Relaxed crystal structures

CuTeI (P21/c), relaxed in r2SCAN+rVV10:
{"group": "P2_1/c", "cell": {"a": 7.993, "b": 7.417, "c": 6.693, "beta": 114.84}, "sites": [["Cu", "4e", 0.0971, 0.1766, 0.3109], ["Te", "4e", 0.1303, 0.633, 1.011], ["I", "4e", 0.3208, 0.0835, 0.1444]]}

TeI (C2/m), relaxed in r2SCAN+rVV10:
{"group": "C2/m", "cell": {"a": 14.905, "b": 4.144, "c": 13.43, "beta": 130.19}, "sites": [["Te", "4i", 0.5975, 0, 0.1856], ["Te", "4i", 0.269, 0, 0.2634], ["I", "4i", 0.8994, 0, 0.0918], ["I", "4i", 0.3813, 0, 0.5256]]}

Cu3TeI (Pmm2), relaxed in r2SCAN+rVV10:
{"group": "Pmm2", "cell": {"a": 4.369, "b": 4.206, "c": 6.134}, "sites": [["Te", "1a", 0, 0, 0], ["I", "1d", 0.5, 0.5, 0.5217], ["Cu", "1c", 0.5, 0, 0.2157], ["Cu", "1b", 0, 0.5, 0.2329], ["Cu", "1c", 0.5, 0, 0.79]]}

CuTe2I (P21/c), relaxed in r2SCAN+rVV10:
{"group": "P2_1/c", "cell": {"a": 9.961, "b": 5.422, "c": 16.326, "beta": 143.28}, "sites": [["Cu", "4e", 1.0014, 0.0024, 0.0864], ["Te", "4e", 0.1911, 0.3381, 0.265], ["Te", "4e", 0.8109, 0.6682, 0.079], ["I", "4e", 0.2846, 0.7462, 0.1391]]}

TeI4 (I4/mmm), relaxed in r2SCAN+rVV10:
{"group": "I4/mmm", "cell": {"a": 5.978, "c": 11.372}, "sites": [["Te", "2a", 0, 0, 0], ["I", "4c", 0, 0.5, 0], ["I", "4e", 0, 0, 0.2533]]}

TeI2 (C2/m), relaxed in r2SCAN+rVV10:
{"group": "C2/m", "cell": {"a": 7.708, "b": 4.148, "c": 7.946, "beta": 110.33}, "sites": [["Te", "2a", 0, 0, 0], ["I", "4i", 0.5974, 0, 0.2865]]}

Cu3TeI (P-3m1), relaxed in r2SCAN+rVV10:
{"group": "P-3m1", "cell": {"a": 4.176, "c": 14.592}, "sites": [["Te", "2d", "1/3", "2/3", 0.1465], ["Cu", "2c", 0, 0, 0.0868], ["Cu", "2d", "1/3", "2/3", 0.9667], ["Cu", "2d", "1/3", "2/3", 0.4521], ["I", "2d", "1/3", "2/3", 0.6286]]}

CuTe2I (P21/c), relaxed in r2SCAN+rVV10:
{"group": "P2_1/c", "cell": {"a": 8.657, "b": 5.013, "c": 16.438, "beta": 135.33}, "sites": [["Cu", "4e", 0.3106, 0.3578, 0.2507], ["Te", "4e", 0.288, 0.7063, 0.354], ["Te", "4e", 0.01, 1.0077, 0.1459], ["I", "4e", 0.6857, 0.1054, 0.3896]]}
